Relaxed surfaces of InGeTe (R-3m)

Miller indices refer to the conventional cell with roughly a = 4.2 Å, c = 38.2 Å. A slab's termination, or an adsorbate's site, needn't be the most stable one. Unless it was free, the lattice is the bulk crystal's, which may come from another functional.

A (0001) slab (2 Ge, 2 In and 2 Te atoms), relaxed in r2SCAN:
6
Lattice="4.2122 0 0 -2.1061 3.6478 0 0 0 23.2416" pbc="T T F"
Te 0 0 7.181
In 2.106 1.216 8.609
Ge 2.106 1.216 11.235
Ge 0 2.432 12.006
In 0 2.432 14.633
Te 0 0 16.061
